Relaxed structures: Fm-3m AgBr(100) on C2/m Al2O3(100)

2 cells of AgBr(100) on 2 of Al2O3(100), with [010] along [001]; the film is strained by +1.1% and −2.3% in the plane and +0.9% along its normal. The learned potential PET-MAD placed the film on the substrate, for up to three pairs of terminations. DFT then relaxed up to 6 Å on each side of the interface, with the rest of the substrate held and the rest of the film rigid, and the same atoms of each slab alone.

The interface (16 Ag, 32 Al, 16 Br and 48 O atoms), relaxed in r2SCAN+rVV10:
112
Lattice="0 5.6097 0 -5.8057 0 0 0 0 57.6" pbc="T T F"
O -4.354 1.139 6.703
O -1.451 1.139 6.703
O -4.355 4.311 6.728
O -1.452 4.311 6.728
Al -2.902 5.534 6.962
Al 0 5.534 6.962
Al -4.354 2.719 7.541
Al -1.451 2.719 7.541
O -5.805 2.703 8.557
O -2.902 2.703 8.557
O -5.805 5.559 8.78
O -2.902 5.559 8.78
Al -4.354 5.522 9.747
Al -1.451 5.522 9.747
Al -5.805 2.798 10.438
Al -2.902 2.798 10.438
O -4.354 3.965 10.531
O -1.451 3.965 10.531
O -4.353 1.454 10.636
O -1.451 1.454 10.636
O -2.903 2.636 12.384
O 0 2.636 12.384
O -2.903 0.106 12.512
O 0 0.106 12.512
Al -4.354 1.284 12.554
Al -1.451 1.284 12.554
Al -2.903 4.162 13.322
Al 0 4.162 13.322
O -4.354 4.113 14.304
O -1.451 4.113 14.304
O -4.354 1.406 14.413
O -1.451 1.406 14.413
Al -2.903 1.357 15.395
Al 0 1.357 15.395
Al -4.354 4.235 16.163
Al -1.451 4.235 16.163
O -2.903 5.413 16.205
O 0 5.413 16.205
O -2.903 2.883 16.333
O 0 2.883 16.333
O -4.354 4.061 18.086
O -1.451 4.061 18.086
O -4.354 1.531 18.214
O -1.451 1.531 18.214
Al -2.903 2.709 18.256
Al 0 2.709 18.256
Al -4.354 5.587 19.024
Al -1.451 5.587 19.024
O -2.903 5.538 20.006
O 0 5.538 20.006
O -2.903 2.831 20.115
O 0 2.831 20.115
Al -4.354 2.782 21.096
Al -1.451 2.782 21.096
Al -2.903 0.05 21.865
Al 0 0.05 21.865
O -4.354 1.228 21.906
O -1.451 1.228 21.906
O -4.354 4.308 22.035
O -1.451 4.308 22.035
O -2.901 5.485 23.791
O -0.003 5.485 23.791
O -2.901 2.971 23.906
O -0.002 2.972 23.907
Al -4.354 4.139 23.976
Al -1.452 4.141 23.978
Al -2.896 1.414 24.688
Al -0.007 1.414 24.688
O -4.354 1.377 25.646
O -1.452 1.378 25.671
O -4.354 4.237 25.856
O -1.452 4.236 25.863
Al -5.803 4.218 26.866
Al -2.906 4.218 26.866
Al -4.354 1.404 27.452
Al -1.451 1.403 27.51
O -5.8 0.178 27.715
O -2.909 0.179 27.714
O -5.801 2.635 27.689
O -2.908 2.635 27.689
Br -1.438 1.416 30.532
Ag -1.435 4.221 30.493
Br -4.339 4.204 30.566
Ag -4.341 1.398 30.652
Ag -1.433 1.405 33.444
Ag -4.336 4.206 33.407
Br -1.433 4.21 33.431
Br -4.337 1.401 33.481
Ag -4.337 1.403 36.329
Br -1.434 1.403 36.329
Br -4.337 4.208 36.329
Ag -1.434 4.208 36.329
Br -4.337 1.403 39.225
Ag -1.434 1.403 39.225
Ag -4.337 4.208 39.225
Br -1.434 4.208 39.225
Ag -4.337 1.403 42.121
Br -1.434 1.403 42.121
Br -4.337 4.208 42.121
Ag -1.434 4.208 42.121
Br -4.337 1.403 45.017
Ag -1.434 1.403 45.017
Ag -4.337 4.208 45.017
Br -1.434 4.208 45.017
Br -1.419 1.413 47.849
Br -4.322 4.218 47.849
Ag -4.325 1.411 48.075
Ag -1.422 4.216 48.075
Ag -1.421 1.414 50.63
Ag -4.324 4.219 50.63
Br -4.324 1.417 50.957
Br -1.422 4.221 50.957

The strained slab of Fm-3m AgBr(100) alone (16 Ag and 16 Br atoms), relaxed in r2SCAN+rVV10:
32
Lattice="0 5.6097 0 -5.8057 0 0 0 0 33.6" pbc="T T F"
Br -0.884 1.117 6.543
Br -3.79 3.925 6.554
Ag -3.633 1.084 6.98
Ag -0.738 3.885 6.977
Ag -1.476 1.415 9.369
Ag -4.373 4.216 9.385
Br -4.354 1.403 9.639
Br -1.447 4.211 9.64
Ag -4.322 1.38 12.471
Br -1.419 1.38 12.471
Br -4.322 4.185 12.471
Ag -1.419 4.185 12.471
Br -4.322 1.38 15.367
Ag -1.419 1.38 15.367
Ag -4.322 4.185 15.367
Br -1.419 4.185 15.367
Ag -4.322 1.38 18.263
Br -1.419 1.38 18.263
Br -4.322 4.185 18.263
Ag -1.419 4.185 18.263
Br -4.322 1.38 21.159
Ag -1.419 1.38 21.159
Ag -4.322 4.185 21.159
Br -1.419 4.185 21.159
Br -1.404 1.39 23.991
Br -4.307 4.195 23.991
Ag -4.31 1.389 24.217
Ag -1.407 4.194 24.217
Ag -1.407 1.391 26.773
Ag -4.309 4.196 26.773
Br -4.31 1.394 27.099
Br -1.407 4.199 27.099
